Relaxed structures from a DFT study of a neutral C atom on N's site in clean GaN(000-1)-2×2 with Ga adatoms

They can include metastable forms and reference structures, such as a clean host or a free molecule. Learned potentials proposed many of the starting structures, and made any amorphous part.

A slab (CGa63H18N62, net moment 1 μB), relaxed in r2SCAN+rVV10 with the first 45 atoms held:
144
Lattice="11.0051 0 0 -5.5026 9.5307 0 0 0 27.5" pbc="T T F"
H 3.243 0.852 6
H 8.646 2.382 6
H -0.883 3.12 6
H -2.26 4.028 6
H 3.143 5.559 6
H 4.619 6.297 6
H 3.243 7.205 6
H -2.359 8.736 6
H -0.883 9.474 6
N 3.668 0 6.337
N -1.834 3.177 6.337
N 3.668 6.354 6.337
H 9.171 0 6.707
H 0.917 1.588 6.707
H 6.42 1.588 6.707
H 3.668 3.177 6.707
H 0.917 4.765 6.707
H 6.42 4.765 6.707
H -1.834 6.354 6.707
H -4.585 7.942 6.707
H 0.917 7.942 6.707
Ga 3.668 0 8.277
Ga 9.171 0 8.277
Ga 0.917 1.588 8.277
Ga 6.42 1.588 8.277
Ga -1.834 3.177 8.277
Ga 3.668 3.177 8.277
Ga 0.917 4.765 8.277
Ga 6.42 4.765 8.277
Ga -1.834 6.354 8.277
Ga 3.668 6.354 8.277
Ga -4.585 7.942 8.277
Ga 0.917 7.942 8.277
N 1.834 0 8.915
N 7.337 0 8.915
N -0.917 1.588 8.915
N 4.586 1.588 8.915
N 1.834 3.177 8.915
N 7.337 3.177 8.915
N -0.917 4.765 8.915
N 4.585 4.765 8.915
N -3.668 6.354 8.915
N 1.834 6.354 8.915
N -0.917 7.942 8.915
N 4.585 7.942 8.915
Ga 7.338 0.001 10.848
Ga 1.834 3.179 10.85
Ga -3.667 6.355 10.849
Ga 1.836 -0.001 10.86
Ga -0.92 1.591 10.861
Ga 4.583 1.587 10.867
Ga 7.341 3.176 10.86
Ga -0.917 4.763 10.869
Ga 4.581 4.768 10.861
Ga 1.838 6.351 10.862
Ga -0.92 7.944 10.86
Ga 4.584 7.939 10.868
N 9.171 0.003 11.507
N 0.917 1.589 11.499
N 6.422 1.59 11.504
N 3.667 3.18 11.509
N 9.17 3.174 11.514
N 0.92 4.766 11.513
N 6.419 4.764 11.495
N -1.834 6.356 11.508
N 3.666 6.351 11.516
N -4.583 7.943 11.506
N 0.917 7.941 11.495
N -1.836 9.528 11.509
Ga 0.917 1.592 13.438
Ga 6.427 1.589 13.446
Ga 6.418 4.766 13.431
Ga 0.919 7.938 13.431
Ga 9.172 0.006 13.452
Ga 3.66 3.186 13.455
Ga 9.173 3.172 13.459
Ga 0.925 4.766 13.462
Ga 3.663 6.349 13.463
Ga -1.837 6.355 13.453
Ga -4.581 7.941 13.451
Ga -1.839 9.524 13.451
N 1.828 0.01 14.101
N -0.905 1.588 14.109
N 4.585 1.589 14.054
N 1.828 3.166 14.117
N 7.331 3.188 14.1
N -0.916 4.765 14.07
N 4.599 4.765 14.108
N 7.33 6.343 14.1
N 1.827 6.365 14.115
N -0.904 7.943 14.098
N 4.586 7.943 14.064
N 1.828 9.52 14.096
Ga 4.581 1.597 15.971
Ga 7.335 3.216 16.047
Ga -0.907 4.765 16.001
Ga -0.881 7.937 16.045
Ga 4.582 7.938 15.991
Ga 1.825 9.492 16.042
Ga 1.8 0.029 16.051
Ga -0.887 1.586 16.067
Ga 1.805 3.152 16.082
Ga 4.618 4.776 16.063
Ga 7.324 6.332 16.052
Ga 1.822 6.369 16.078
N 3.667 0.005 16.601
N 6.42 1.589 16.595
N -1.833 3.176 16.632
N 3.675 3.175 16.619
N 0.914 4.769 16.649
N -1.833 6.36 16.613
N 3.672 6.356 16.631
N 6.42 7.94 16.622
N 3.663 9.528 16.624
N 6.429 4.764 16.848
N 0.912 1.576 16.862
N 0.913 7.95 16.851
Ga 3.668 0.02 18.503
Ga 6.419 1.587 18.493
Ga 3.662 3.18 18.547
Ga -1.777 6.248 18.529
Ga 6.293 7.929 18.543
Ga 3.729 9.417 18.546
Ga -1.757 3.284 18.557
Ga 0.815 4.756 18.606
Ga 3.721 6.448 18.57
N 4.605 1.586 18.945
Ga 6.407 4.769 18.944
Ga 0.929 7.925 18.948
Ga 0.917 1.586 19.027
N -0.934 4.784 19.237
N 4.588 7.944 19.236
N 7.391 0.104 19.325
N 9.953 1.571 19.318
N 7.398 3.068 19.324
N 4.494 4.788 19.325
N 1.903 6.288 19.325
N -3.61 6.443 19.303
N -1.039 7.948 19.318
N -3.604 9.392 19.331
C 1.884 3.251 19.409
Ga 8.278 1.583 20.274
Ga -2.762 7.894 20.267
Ga 2.724 4.771 20.351

A slab (CGa63H18N62, net moment 1 μB), relaxed in r2SCAN+rVV10 with the first 45 atoms held:
144
Lattice="11.0051 0 0 -5.5026 9.5307 0 0 0 27.5" pbc="T T F"
H 3.243 0.852 6
H 8.646 2.382 6
H -0.883 3.12 6
H -2.26 4.028 6
H 3.143 5.559 6
H 4.619 6.297 6
H 3.243 7.205 6
H -2.359 8.736 6
H -0.883 9.474 6
N 3.668 0 6.337
N -1.834 3.177 6.337
N 3.668 6.354 6.337
H 9.171 0 6.707
H 0.917 1.588 6.707
H 6.42 1.588 6.707
H 3.668 3.177 6.707
H 0.917 4.765 6.707
H 6.42 4.765 6.707
H -1.834 6.354 6.707
H -4.585 7.942 6.707
H 0.917 7.942 6.707
Ga 3.668 0 8.277
Ga 9.171 0 8.277
Ga 0.917 1.588 8.277
Ga 6.42 1.588 8.277
Ga -1.834 3.177 8.277
Ga 3.668 3.177 8.277
Ga 0.917 4.765 8.277
Ga 6.42 4.765 8.277
Ga -1.834 6.354 8.277
Ga 3.668 6.354 8.277
Ga -4.585 7.942 8.277
Ga 0.917 7.942 8.277
N 1.834 0 8.915
N 7.337 0 8.915
N -0.917 1.588 8.915
N 4.586 1.588 8.915
N 1.834 3.177 8.915
N 7.337 3.177 8.915
N -0.917 4.765 8.915
N 4.585 4.765 8.915
N -3.668 6.354 8.915
N 1.834 6.354 8.915
N -0.917 7.942 8.915
N 4.585 7.942 8.915
Ga 7.337 0.002 10.849
Ga 1.835 3.178 10.849
Ga -3.668 6.355 10.848
Ga 4.584 1.586 10.869
Ga 10.085 1.591 10.86
Ga 7.34 3.175 10.861
Ga -0.918 4.763 10.868
Ga 4.582 4.767 10.861
Ga 1.838 6.352 10.86
Ga -0.92 7.945 10.861
Ga 4.584 7.94 10.868
Ga -3.664 9.529 10.861
N 9.17 0.003 11.507
N 0.917 1.588 11.496
N 6.422 1.589 11.51
N 3.668 3.179 11.51
N 9.169 3.174 11.513
N 0.92 4.766 11.507
N 6.419 4.764 11.496
N -1.835 6.357 11.507
N 3.666 6.351 11.513
N -4.582 7.943 11.507
N 0.916 7.941 11.496
N -1.836 9.528 11.515
Ga 0.917 1.588 13.432
Ga 6.42 4.765 13.432
Ga 0.917 7.942 13.432
Ga 9.168 0.006 13.452
Ga 6.425 1.589 13.456
Ga 3.666 3.182 13.456
Ga 9.168 3.171 13.457
Ga 0.924 4.766 13.452
Ga 3.664 6.348 13.457
Ga -1.838 6.359 13.452
Ga -4.579 7.941 13.452
Ga -1.837 9.526 13.461
N 1.826 0.011 14.106
N -0.903 1.588 14.107
N 4.586 1.589 14.07
N 1.827 3.166 14.104
N 7.331 3.189 14.106
N -0.917 4.766 14.059
N 4.599 4.766 14.106
N 7.33 6.342 14.106
N 1.827 6.366 14.107
N -0.904 7.941 14.106
N 4.586 7.943 14.059
N 1.829 9.519 14.104
Ga 4.586 1.589 15.998
Ga -0.917 4.766 15.982
Ga 4.586 7.943 15.982
Ga 1.816 0.022 16.058
Ga -0.888 1.588 16.061
Ga 1.816 3.155 16.057
Ga 7.327 3.203 16.058
Ga 4.613 4.77 16.058
Ga 7.322 6.328 16.06
Ga 1.819 6.379 16.061
Ga -0.889 7.937 16.058
Ga 1.825 9.504 16.057
N 6.428 1.588 16.617
N -1.83 3.178 16.622
N 3.664 3.184 16.617
N 0.914 4.768 16.622
N -1.835 6.349 16.622
N 3.667 6.358 16.622
N 6.416 7.939 16.622
N -1.838 9.524 16.617
N 3.672 9.529 16.622
N 0.922 1.589 16.861
N 6.417 4.762 16.861
N 0.915 7.946 16.861
Ga 3.695 0.046 18.539
Ga 6.367 1.588 18.539
Ga 3.695 3.131 18.539
Ga -1.755 3.282 18.544
Ga 0.787 4.781 18.544
Ga -1.783 6.233 18.544
Ga 3.72 6.475 18.544
Ga 6.289 7.926 18.544
Ga 3.747 9.426 18.544
Ga 0.931 1.589 18.95
Ga 6.413 4.754 18.95
Ga 0.91 7.954 18.95
C 4.586 1.588 19.149
N -0.917 4.765 19.242
N 4.585 7.942 19.242
N 7.434 0.095 19.322
N 9.988 1.588 19.308
N 7.434 3.081 19.322
N 1.868 3.309 19.322
N 4.454 4.802 19.322
N 1.884 6.267 19.308
N -3.618 6.441 19.308
N -1.048 7.906 19.322
N -3.634 9.399 19.322
Ga 8.288 1.588 20.26
Ga 2.734 4.795 20.26
Ga -2.769 7.912 20.26

A slab (CGa63H18N62, net moment 1 μB), relaxed in r2SCAN+rVV10 with the first 45 atoms held:
144
Lattice="11.0051 0 0 -5.5026 9.5307 0 0 0 27.5" pbc="T T F"
H 3.243 0.852 6
H 8.646 2.382 6
H -0.883 3.12 6
H -2.26 4.028 6
H 3.143 5.559 6
H 4.619 6.297 6
H 3.243 7.205 6
H -2.359 8.736 6
H -0.883 9.474 6
N 3.668 0 6.337
N -1.834 3.177 6.337
N 3.668 6.354 6.337
H 9.171 0 6.707
H 0.917 1.588 6.707
H 6.42 1.588 6.707
H 3.668 3.177 6.707
H 0.917 4.765 6.707
H 6.42 4.765 6.707
H -1.834 6.354 6.707
H -4.585 7.942 6.707
H 0.917 7.942 6.707
Ga 3.668 0 8.277
Ga 9.171 0 8.277
Ga 0.917 1.588 8.277
Ga 6.42 1.588 8.277
Ga -1.834 3.177 8.277
Ga 3.668 3.177 8.277
Ga 0.917 4.765 8.277
Ga 6.42 4.765 8.277
Ga -1.834 6.354 8.277
Ga 3.668 6.354 8.277
Ga -4.585 7.942 8.277
Ga 0.917 7.942 8.277
N 1.834 0 8.915
N 7.337 0 8.915
N -0.917 1.588 8.915
N 4.586 1.588 8.915
N 1.834 3.177 8.915
N 7.337 3.177 8.915
N -0.917 4.765 8.915
N 4.585 4.765 8.915
N -3.668 6.354 8.915
N 1.834 6.354 8.915
N -0.917 7.942 8.915
N 4.585 7.942 8.915
Ga 7.337 0.002 10.849
Ga 1.834 3.178 10.85
Ga -3.668 6.354 10.849
Ga -0.919 1.591 10.862
Ga 4.584 1.585 10.869
Ga 7.338 3.175 10.86
Ga -0.919 4.766 10.866
Ga 4.582 4.768 10.861
Ga 1.839 6.354 10.861
Ga -0.92 7.945 10.861
Ga 4.585 7.939 10.868
Ga -3.664 9.528 10.862
N 9.17 0.002 11.506
N 0.918 1.587 11.499
N 6.422 1.589 11.511
N 3.668 3.179 11.508
N 9.168 3.176 11.508
N 0.919 4.769 11.503
N 6.418 4.764 11.497
N -1.835 6.357 11.509
N 3.667 6.351 11.516
N -4.583 7.941 11.506
N 0.917 7.943 11.497
N -1.835 9.528 11.514
Ga 9.168 0 13.449
Ga 0.925 1.582 13.438
Ga 9.164 3.181 13.45
Ga 0.92 4.773 13.446
Ga 6.418 4.765 13.435
Ga 0.918 7.944 13.435
Ga 6.423 1.588 13.458
Ga 3.666 3.181 13.453
Ga 3.666 6.349 13.462
Ga -1.838 6.36 13.456
Ga -4.577 7.938 13.453
Ga -1.838 9.521 13.461
N -0.911 1.593 14.089
N 4.582 1.588 14.068
N 1.826 3.176 14.094
N 7.329 3.187 14.106
N -0.916 4.766 14.065
N 4.596 4.763 14.111
N 7.33 6.338 14.105
N 1.828 6.368 14.105
N -0.901 7.941 14.109
N 4.588 7.944 14.067
N -3.671 9.53 14.104
N 1.831 9.521 14.108
Ga -0.915 1.619 16.025
Ga 4.567 1.583 15.997
Ga 1.788 3.192 16.041
Ga -0.917 4.772 15.993
Ga 4.599 7.947 15.996
Ga 1.814 0.002 16.071
Ga 7.309 3.202 16.06
Ga 4.603 4.767 16.064
Ga 7.323 6.317 16.062
Ga 1.823 6.395 16.06
Ga -0.885 7.939 16.064
Ga 1.82 9.517 16.062
N 9.188 0.014 16.631
N 6.409 1.591 16.619
N 3.644 3.173 16.634
N 9.158 3.188 16.629
N 0.914 4.799 16.632
N -1.835 6.352 16.622
N 3.669 6.362 16.62
N 6.423 7.909 16.636
N -1.825 9.516 16.636
C 0.944 1.569 16.937
N 6.408 4.756 16.858
N 0.927 7.954 16.859
Ga 6.293 1.589 18.543
Ga -1.771 6.245 18.543
Ga 3.733 6.465 18.543
Ga 3.716 0.094 18.565
Ga 3.711 3.076 18.567
Ga -1.77 3.268 18.56
Ga 0.81 4.76 18.562
Ga 6.314 7.946 18.565
Ga 3.739 9.442 18.565
Ga 0.923 1.586 19.004
Ga 6.42 4.764 18.954
Ga 0.919 7.943 18.955
N 4.58 1.587 19.228
N -0.913 4.76 19.225
N 4.591 7.947 19.23
N 7.391 0.105 19.309
N 7.388 3.071 19.311
N 4.47 4.774 19.31
N 1.902 6.261 19.314
N -3.601 6.444 19.316
N -1.029 7.93 19.315
N 9.955 1.59 19.37
N 1.902 3.298 19.378
N -3.597 9.406 19.385
Ga 8.228 1.589 20.272
Ga 2.767 4.792 20.276
Ga -2.734 7.913 20.281

A slab (CGa63H18N62, net moment 1 μB), relaxed in r2SCAN+rVV10 with the first 45 atoms held:
144
Lattice="11.0051 0 0 -5.5026 9.5307 0 0 0 27.5" pbc="T T F"
H 3.243 0.852 6
H 8.646 2.382 6
H -0.883 3.12 6
H -2.26 4.028 6
H 3.143 5.559 6
H 4.619 6.297 6
H 3.243 7.205 6
H -2.359 8.736 6
H -0.883 9.474 6
N 3.668 0 6.337
N -1.834 3.177 6.337
N 3.668 6.354 6.337
H 9.171 0 6.707
H 0.917 1.588 6.707
H 6.42 1.588 6.707
H 3.668 3.177 6.707
H 0.917 4.765 6.707
H 6.42 4.765 6.707
H -1.834 6.354 6.707
H -4.585 7.942 6.707
H 0.917 7.942 6.707
Ga 3.668 0 8.277
Ga 9.171 0 8.277
Ga 0.917 1.588 8.277
Ga 6.42 1.588 8.277
Ga -1.834 3.177 8.277
Ga 3.668 3.177 8.277
Ga 0.917 4.765 8.277
Ga 6.42 4.765 8.277
Ga -1.834 6.354 8.277
Ga 3.668 6.354 8.277
Ga -4.585 7.942 8.277
Ga 0.917 7.942 8.277
N 1.834 0 8.915
N 7.337 0 8.915
N -0.917 1.588 8.915
N 4.586 1.588 8.915
N 1.834 3.177 8.915
N 7.337 3.177 8.915
N -0.917 4.765 8.915
N 4.585 4.765 8.915
N -3.668 6.354 8.915
N 1.834 6.354 8.915
N -0.917 7.942 8.915
N 4.585 7.942 8.915
Ga 7.339 0.001 10.847
Ga -3.669 6.355 10.848
Ga -0.92 1.592 10.86
Ga 4.583 1.588 10.871
Ga 1.836 3.179 10.851
Ga 7.341 3.177 10.859
Ga -0.917 4.763 10.868
Ga 4.581 4.767 10.863
Ga 1.838 6.351 10.861
Ga -0.92 7.943 10.859
Ga 4.584 7.939 10.868
Ga -3.667 9.53 10.859
N 9.172 0.003 11.506
N 0.916 1.588 11.497
N 6.426 1.59 11.501
N 3.667 3.181 11.516
N 9.169 3.174 11.514
N 0.92 4.767 11.512
N 6.419 4.765 11.498
N -1.836 6.355 11.506
N 3.666 6.351 11.517
N -4.583 7.943 11.508
N 0.917 7.94 11.494
N -1.838 9.525 11.506
Ga 9.17 0.006 13.449
Ga 0.914 1.592 13.435
Ga 6.431 1.588 13.444
Ga 6.418 4.77 13.435
Ga -1.839 6.358 13.449
Ga 0.92 7.938 13.429
Ga -1.839 9.521 13.449
Ga 3.665 3.183 13.47
Ga 9.167 3.173 13.458
Ga 0.923 4.765 13.459
Ga 3.665 6.348 13.465
Ga -4.58 7.944 13.453
N 4.594 1.574 14.032
N 1.825 0.014 14.105
N -0.908 1.59 14.11
N 1.819 3.166 14.114
N 7.328 3.192 14.105
N -0.92 4.767 14.064
N 4.603 4.773 14.116
N 7.331 6.347 14.109
N 1.828 6.364 14.115
N -0.902 7.937 14.096
N 4.586 7.946 14.064
N 1.831 9.516 14.094
Ga 4.586 1.589 15.957
Ga -0.924 4.772 15.987
Ga -0.885 7.933 16.043
Ga 4.584 7.952 15.988
Ga 1.826 9.499 16.042
Ga 1.811 0.035 16.055
Ga -0.909 1.593 16.063
Ga 1.803 3.139 16.09
Ga 7.318 3.214 16.055
Ga 4.634 4.774 16.092
Ga 7.328 6.349 16.062
Ga 1.826 6.367 16.07
N 9.164 0.002 16.626
N 6.437 1.579 16.594
C 3.676 3.163 16.637
N 9.163 3.187 16.63
N 0.894 4.772 16.64
N -1.833 6.361 16.626
N 3.674 6.377 16.64
N -4.59 7.955 16.63
N -1.834 9.512 16.594
N 0.878 1.578 16.879
N 6.449 4.794 16.879
N 0.915 7.946 16.853
Ga 3.686 0.093 18.489
Ga 6.33 1.62 18.489
Ga -1.788 3.31 18.546
Ga -1.788 6.274 18.543
Ga 6.282 7.969 18.546
Ga 3.715 9.451 18.543
Ga 3.663 3.186 18.58
Ga 0.779 4.791 18.56
Ga 3.715 6.486 18.56
Ga 0.903 7.968 18.925
Ga 0.897 1.617 18.953
Ga 6.405 4.798 18.953
N 4.559 1.635 19.086
N -0.938 4.794 19.249
N 4.572 7.975 19.249
N 7.369 0.137 19.31
N 9.948 1.614 19.32
N 7.373 3.095 19.315
N 1.872 6.289 19.314
N -3.62 6.489 19.321
N -1.052 7.983 19.309
N -3.615 9.459 19.315
N 1.863 3.323 19.386
N 4.445 4.814 19.386
Ga 8.24 1.613 20.258
Ga 2.708 4.84 20.321
Ga -2.765 7.967 20.258

A slab (CGa63H18N62, net moment 1 μB), relaxed in r2SCAN+rVV10 with the first 45 atoms held:
144
Lattice="11.0051 0 0 -5.5026 9.5307 0 0 0 27.5" pbc="T T F"
H 3.243 0.852 6
H 8.646 2.382 6
H -0.883 3.12 6
H -2.26 4.028 6
H 3.143 5.559 6
H 4.619 6.297 6
H 3.243 7.205 6
H -2.359 8.736 6
H -0.883 9.474 6
N 3.668 0 6.337
N -1.834 3.177 6.337
N 3.668 6.354 6.337
H 9.171 0 6.707
H 0.917 1.588 6.707
H 6.42 1.588 6.707
H 3.668 3.177 6.707
H 0.917 4.765 6.707
H 6.42 4.765 6.707
H -1.834 6.354 6.707
H -4.585 7.942 6.707
H 0.917 7.942 6.707
Ga 3.668 0 8.277
Ga 9.171 0 8.277
Ga 0.917 1.588 8.277
Ga 6.42 1.588 8.277
Ga -1.834 3.177 8.277
Ga 3.668 3.177 8.277
Ga 0.917 4.765 8.277
Ga 6.42 4.765 8.277
Ga -1.834 6.354 8.277
Ga 3.668 6.354 8.277
Ga -4.585 7.942 8.277
Ga 0.917 7.942 8.277
N 1.834 0 8.915
N 7.337 0 8.915
N -0.917 1.588 8.915
N 4.586 1.588 8.915
N 1.834 3.177 8.915
N 7.337 3.177 8.915
N -0.917 4.765 8.915
N 4.585 4.765 8.915
N -3.668 6.354 8.915
N 1.834 6.354 8.915
N -0.917 7.942 8.915
N 4.585 7.942 8.915
Ga 7.337 0.002 10.849
Ga -3.669 6.354 10.849
Ga 4.588 1.579 10.862
Ga 10.084 1.592 10.864
Ga 1.832 3.183 10.856
Ga 7.341 3.175 10.862
Ga -0.92 4.765 10.871
Ga 4.584 4.772 10.856
Ga 1.835 6.356 10.86
Ga -0.922 7.943 10.862
Ga 4.581 7.938 10.87
Ga -3.663 9.523 10.86
N 9.17 0.002 11.512
N 0.917 1.579 11.5
N 6.424 1.589 11.508
N 3.682 3.177 11.476
N 9.17 3.174 11.518
N 0.914 4.778 11.502
N 6.419 4.763 11.497
N 3.663 6.35 11.517
N -1.839 6.358 11.511
N 0.914 7.946 11.499
N 6.419 7.939 11.51
N -1.838 9.526 11.517
Ga 0.935 1.535 13.447
Ga 3.661 3.163 13.41
Ga 6.416 4.754 13.434
Ga 0.907 7.956 13.437
Ga 6.429 1.589 13.453
Ga -1.827 3.172 13.466
Ga 0.932 4.795 13.466
Ga 3.65 6.343 13.465
Ga -1.848 6.361 13.458
Ga 6.413 7.917 13.456
Ga -1.844 9.518 13.464
Ga 3.661 9.528 13.457
N -0.901 1.58 14.119
N 4.59 1.579 14.058
C 1.815 3.177 14.133
N 7.332 3.184 14.109
N -0.93 4.777 14.069
N 4.589 4.755 14.104
N 7.317 6.328 14.113
N 1.817 6.403 14.12
N -0.912 7.94 14.114
N 4.577 7.935 14.068
N -3.68 9.493 14.12
N 1.826 9.527 14.11
Ga 4.556 1.591 15.982
Ga -0.932 4.768 15.994
Ga 4.564 7.937 15.994
Ga 1.796 0.017 16.077
Ga -0.906 1.582 16.078
Ga 1.752 3.143 16.099
Ga 7.307 3.197 16.063
Ga 4.582 4.754 16.06
Ga 7.3 6.325 16.067
Ga 1.795 6.373 16.074
Ga -0.91 7.94 16.069
Ga 1.799 9.506 16.065
N 3.647 0.001 16.628
N 6.392 1.588 16.62
N 3.634 3.169 16.634
N 9.155 3.177 16.632
N 3.647 6.349 16.628
N -1.859 6.351 16.631
N 6.394 7.935 16.634
N 3.646 9.525 16.631
N 0.882 4.78 16.674
N 0.884 1.567 16.914
N 6.393 4.758 16.861
N 0.895 7.945 16.869
Ga 3.698 0.096 18.549
Ga 6.275 1.588 18.539
Ga 3.701 6.455 18.549
Ga 3.69 3.076 18.559
Ga -1.799 3.279 18.555
Ga 0.76 4.772 18.584
Ga -1.802 6.245 18.55
Ga 6.272 7.939 18.555
Ga 3.702 9.425 18.554
Ga 0.886 1.58 18.979
Ga 6.392 4.762 18.95
Ga 0.891 7.943 18.956
N 4.557 1.587 19.221
N 4.557 7.939 19.24
N 7.366 0.105 19.316
N 9.936 1.586 19.333
N 7.366 3.07 19.313
N 1.864 3.281 19.342
N -0.958 4.764 19.263
N 4.438 4.763 19.319
N 1.87 6.254 19.334
N -3.638 6.453 19.317
N -1.064 7.939 19.318
N -3.633 9.419 19.332
Ga 8.219 1.588 20.261
Ga 2.729 4.771 20.272
Ga -2.776 7.931 20.263

A slab (CGa63H18N62, net moment 1 μB), relaxed in r2SCAN+rVV10 with the first 45 atoms held:
144
Lattice="11.0051 0 0 -5.5026 9.5307 0 0 0 27.5" pbc="T T F"
H 3.243 0.852 6
H 8.646 2.382 6
H -0.883 3.12 6
H -2.26 4.028 6
H 3.143 5.559 6
H 4.619 6.297 6
H 3.243 7.205 6
H -2.359 8.736 6
H -0.883 9.474 6
N 3.668 0 6.337
N -1.834 3.177 6.337
N 3.668 6.354 6.337
H 9.171 0 6.707
H 0.917 1.588 6.707
H 6.42 1.588 6.707
H 3.668 3.177 6.707
H 0.917 4.765 6.707
H 6.42 4.765 6.707
H -1.834 6.354 6.707
H -4.585 7.942 6.707
H 0.917 7.942 6.707
Ga 3.668 0 8.277
Ga 9.171 0 8.277
Ga 0.917 1.588 8.277
Ga 6.42 1.588 8.277
Ga -1.834 3.177 8.277
Ga 3.668 3.177 8.277
Ga 0.917 4.765 8.277
Ga 6.42 4.765 8.277
Ga -1.834 6.354 8.277
Ga 3.668 6.354 8.277
Ga -4.585 7.942 8.277
Ga 0.917 7.942 8.277
N 1.834 0 8.915
N 7.337 0 8.915
N -0.917 1.588 8.915
N 4.586 1.588 8.915
N 1.834 3.177 8.915
N 7.337 3.177 8.915
N -0.917 4.765 8.915
N 4.585 4.765 8.915
N -3.668 6.354 8.915
N 1.834 6.354 8.915
N -0.917 7.942 8.915
N 4.585 7.942 8.915
Ga 1.839 9.524 10.842
Ga 1.835 0 10.865
Ga 4.582 1.592 10.877
Ga 10.085 1.59 10.862
Ga 1.832 3.18 10.851
Ga 7.342 3.18 10.855
Ga -0.92 4.762 10.869
Ga 4.58 4.773 10.86
Ga 1.836 6.351 10.862
Ga 7.335 6.354 10.85
Ga -0.918 7.939 10.86
Ga 4.584 7.94 10.869
N 9.172 0.002 11.508
N 0.917 1.587 11.502
N 6.438 1.586 11.473
N 3.66 3.194 11.499
N 9.169 3.172 11.515
N 0.915 4.767 11.512
N 6.416 4.764 11.5
N -1.839 6.353 11.511
N 3.663 6.356 11.516
N -4.583 7.942 11.513
N 0.914 7.939 11.5
N -1.836 9.52 11.517
Ga 0.927 1.588 13.443
Ga 6.424 1.566 13.407
Ga 6.404 4.759 13.44
Ga 0.91 7.934 13.441
Ga 9.17 0.004 13.454
Ga 3.672 3.215 13.463
Ga 9.163 3.157 13.459
Ga 0.911 4.766 13.459
Ga -1.851 6.335 13.457
Ga 3.653 6.361 13.463
Ga 6.421 7.932 13.459
Ga -1.821 9.471 13.473
N 1.829 0.002 14.121
N -0.903 1.582 14.111
C 4.575 1.602 14.07
N 1.813 3.176 14.115
N 7.317 3.177 14.104
N -0.932 4.75 14.068
N 4.589 4.803 14.119
N 7.321 6.334 14.113
N 1.818 6.361 14.115
N -0.909 7.895 14.124
N 4.584 7.948 14.068
N 1.832 9.508 14.102
Ga 4.513 1.571 16.014
Ga -0.944 4.756 15.994
Ga 4.56 7.936 15.994
Ga 1.799 0.012 16.08
Ga -0.91 1.581 16.067
Ga 1.799 3.152 16.072
Ga 7.288 3.184 16.06
Ga 4.584 4.757 16.073
Ga 7.298 6.32 16.07
Ga 1.796 6.371 16.07
Ga -0.916 7.931 16.081
Ga 1.79 9.505 16.057
N 6.377 1.578 16.629
N 9.14 3.167 16.623
N 0.886 4.761 16.633
N -1.86 6.34 16.635
N 3.643 6.351 16.633
N 6.39 7.932 16.633
N 3.64 9.525 16.625
N 3.634 3.181 16.666
N -1.87 9.504 16.675
N 0.894 1.582 16.872
N 6.393 4.754 16.865
N 0.893 7.937 16.867
Ga -1.805 3.271 18.544
Ga 3.698 9.418 18.546
Ga 3.696 0.091 18.585
Ga 6.263 1.579 18.554
Ga 3.696 3.068 18.577
Ga 0.767 4.756 18.555
Ga -1.804 6.239 18.556
Ga 3.699 6.45 18.553
Ga 6.27 7.934 18.556
Ga 0.887 1.58 18.967
Ga 6.389 4.756 18.956
Ga 0.887 7.934 18.959
N -0.948 4.752 19.239
N 4.555 7.937 19.239
N 7.366 0.096 19.316
N 4.556 1.581 19.257
N 9.937 1.58 19.316
N 7.366 3.063 19.314
N 1.861 3.275 19.338
N 4.435 4.762 19.333
N 1.863 6.243 19.319
N -3.64 6.446 19.32
N -1.067 7.927 19.338
N -3.643 9.415 19.341
Ga 8.224 1.58 20.256
Ga 2.717 4.767 20.272
Ga -2.787 7.921 20.275
